Relaxed surfaces of RhIr3O8 (Cmmm)

Miller indices refer to the conventional cell with roughly a = 6.4 Å, b = 6.3 Å, c = 6.3 Å. A slab's termination, or an adsorbate's site, needn't be the most stable one. Unless it was free, the lattice is the bulk crystal's, which may come from another functional.

A (100) slab (12 Ir, 32 O and 4 Rh atoms), relaxed in r2SCAN:
48
Lattice="6.2852 0 0 0 6.3327 0 0 0 26.3298" pbc="T T F"
O 0 0 7.176
O 3.143 0 7.174
Ir 1.569 0 8.345
Ir 4.716 0 8.345
O 1.582 1.947 8.352
O 4.703 1.947 8.352
O 1.582 4.386 8.352
O 4.703 4.386 8.352
Rh 0 3.166 8.452
Ir 3.143 3.166 8.475
O 0 0 9.564
O 3.143 0 9.585
O 0 3.166 10.388
O 3.143 3.166 10.385
Rh 0 0 11.535
Ir 3.143 0 11.54
O 1.58 1.225 11.552
O 4.706 1.225 11.552
Ir 1.564 3.166 11.596
Ir 4.721 3.166 11.596
O 1.58 5.108 11.552
O 4.706 5.108 11.552
O 0 3.166 12.81
O 3.143 3.166 12.826
O 0 0 13.519
O 3.143 0 13.504
Ir 1.564 0 14.734
Ir 4.721 0 14.734
O 1.58 1.942 14.777
O 4.706 1.942 14.777
Rh 0 3.166 14.794
Ir 3.143 3.166 14.79
O 1.58 4.391 14.777
O 4.706 4.391 14.777
O 0 0 15.942
O 3.143 0 15.945
O 3.143 3.166 16.745
O 0 3.166 16.766
Rh 0 0 17.878
Ir 3.143 0 17.854
O 1.582 1.219 17.978
O 4.703 1.219 17.978
Ir 1.569 3.166 17.985
Ir 4.716 3.166 17.985
O 1.582 5.114 17.978
O 4.703 5.114 17.978
O 0 3.166 19.154
O 3.143 3.166 19.155

A (010) slab (12 Ir, 32 O and 4 Rh atoms), relaxed in r2SCAN:
48
Lattice="6.2852 0 0 0 6.3648 0 0 0 26.2896" pbc="T T F"
O 1.602 0 7.182
O 4.683 0 7.182
Rh 0 0 8.347
O 0 1.985 8.309
O 0 4.38 8.309
Ir 3.143 0 8.352
O 3.143 1.961 8.364
O 3.143 4.404 8.364
Ir 1.56 3.182 8.457
Ir 4.725 3.182 8.457
O 1.578 0 9.598
O 4.707 0 9.598
O 1.581 3.182 10.358
O 4.705 3.182 10.358
Ir 1.566 0 11.531
Ir 4.72 0 11.531
O 0 1.208 11.546
O 3.143 1.221 11.538
O 3.143 5.144 11.538
O 0 5.157 11.546
Rh 0 3.182 11.584
Ir 3.143 3.182 11.578
O 1.583 3.182 12.816
O 4.702 3.182 12.816
O 1.583 0 13.473
O 4.702 0 13.473
Rh 0 0 14.706
Ir 3.143 0 14.711
O 0 1.974 14.743
O 0 4.39 14.743
O 3.143 1.961 14.752
Ir 1.566 3.182 14.759
Ir 4.72 3.182 14.759
O 3.143 4.404 14.752
O 1.581 0 15.931
O 4.705 0 15.931
O 1.578 3.182 16.691
O 4.707 3.182 16.691
Ir 1.56 0 17.832
Ir 4.725 0 17.832
O 3.143 1.221 17.926
Rh 0 3.182 17.942
Ir 3.143 3.182 17.937
O 3.143 5.144 17.926
O 0 1.198 17.98
O 0 5.167 17.98
O 1.602 3.182 19.108
O 4.683 3.182 19.108

A (310) slab (18 Ir, 48 O and 6 Rh atoms), relaxed in r2SCAN:
72
Lattice="6.2852 0 0 0 10.018 0 0 0 26.4102" pbc="T T F"
O 4.665 4.962 7.403
O 1.579 4.907 7.51
Ir 4.757 6.833 7.673
O 3.133 0.657 8.061
O 6.269 0.655 8.061
Rh 0.009 3.934 8.153
Ir 3.079 3.963 8.203
O 6.247 7.579 8.25
O 3.214 7.486 8.336
O 4.67 2.832 8.607
O 1.55 2.817 8.657
Ir 1.554 0.981 9.191
Ir 4.703 1.006 9.181
O 1.586 9.189 9.805
O 4.706 9.212 9.856
O 3.157 4.673 9.995
O 6.284 4.721 9.977
Rh 0.014 8.035 10.18
Ir 3.145 8.034 10.191
O 6.273 1.361 10.344
O 3.131 1.373 10.362
O 1.584 6.861 10.55
O 4.711 6.878 10.607
Ir 1.566 5.02 11.169
Ir 4.728 5.018 11.174
O 1.576 3.176 11.785
O 4.705 3.17 11.776
O 3.134 8.664 12.048
O 0.01 8.669 12.063
Ir 3.139 2.022 12.202
Rh 6.28 2.016 12.199
O 0.006 5.379 12.335
O 3.144 5.383 12.352
O 1.578 0.868 12.614
O 4.701 0.862 12.61
Ir 1.564 9.043 13.213
Ir 4.721 9.032 13.197
O 1.585 7.195 13.8
O 4.707 7.189 13.796
O 3.142 2.674 14.058
O 6.279 2.679 14.075
Rh 0.005 6.041 14.212
Ir 3.146 6.035 14.209
O 6.275 9.406 14.347
O 3.151 9.412 14.363
O 1.58 4.887 14.634
O 4.71 4.881 14.625
Ir 1.557 3.039 15.236
Ir 4.72 3.037 15.241
O 1.574 1.18 15.803
O 4.701 1.196 15.86
O 3.154 6.684 16.048
O 0.012 6.696 16.066
Ir 3.141 0.023 16.219
Rh 6.271 0.022 16.23
O 0.001 3.336 16.434
O 3.128 3.384 16.415
O 1.579 8.863 16.554
O 4.699 8.886 16.605
Ir 1.582 7.051 17.229
Ir 4.731 7.077 17.219
O 1.615 5.225 17.803
O 4.735 5.24 17.753
O 3.071 0.571 18.075
O 0.038 0.478 18.16
Ir 3.207 4.094 18.207
Rh 6.276 4.123 18.257
O 0.017 7.402 18.35
O 3.152 7.4 18.349
Ir 1.529 1.224 18.738
O 4.706 3.15 18.9
O 1.62 3.095 19.007

A (112) slab (12 Ir, 32 O and 4 Rh atoms), relaxed in r2SCAN:
48
Lattice="4.4893 0 0 0.0454 10.9597 0 0 0 23.662" pbc="T T F"
O 0.876 0.227 7.237
O 0.939 5.684 7.224
O 1.403 8.448 7.215
O 1.361 2.952 7.259
Ir 0.093 1.749 8.011
Ir 2.138 4.491 8.007
Rh 0.12 7.227 7.983
Ir 2.156 9.949 7.986
O 3.103 0.635 8.742
O 3.603 3.378 8.742
O 3.622 8.877 8.737
O 3.127 6.1 8.752
O 0.829 1.977 9.803
O 1.433 4.723 9.8
O 0.884 7.468 9.778
O 1.413 10.222 9.776
Ir 2.254 0.866 10.536
Rh 4.458 3.606 10.544
Ir 2.28 6.34 10.53
Ir 4.487 9.076 10.525
O 3.069 2.473 11.341
O 3.643 5.236 11.346
O 3.109 7.956 11.333
O 3.661 10.693 11.317
O 1.398 1.058 12.321
O 0.851 3.798 12.345
O 1.403 6.535 12.329
O 0.869 9.255 12.317
Ir 2.213 2.665 13.126
Ir 0.025 5.415 13.137
Ir 2.232 8.151 13.132
Rh 0.054 10.885 13.118
O 3.638 1.554 13.859
O 3.099 4.269 13.886
O 3.628 7.023 13.884
O 3.079 9.768 13.862
O 0.864 0.153 14.92
O 1.364 2.897 14.92
O 0.89 5.614 14.925
O 1.385 8.391 14.91
Ir 4.374 1.782 15.651
Ir 2.356 4.542 15.676
Rh 4.392 7.264 15.679
Ir 2.374 10 15.655
O 3.105 0.579 16.403
O 3.591 3.305 16.425
O 3.109 6.043 16.447
O 3.573 8.807 16.438
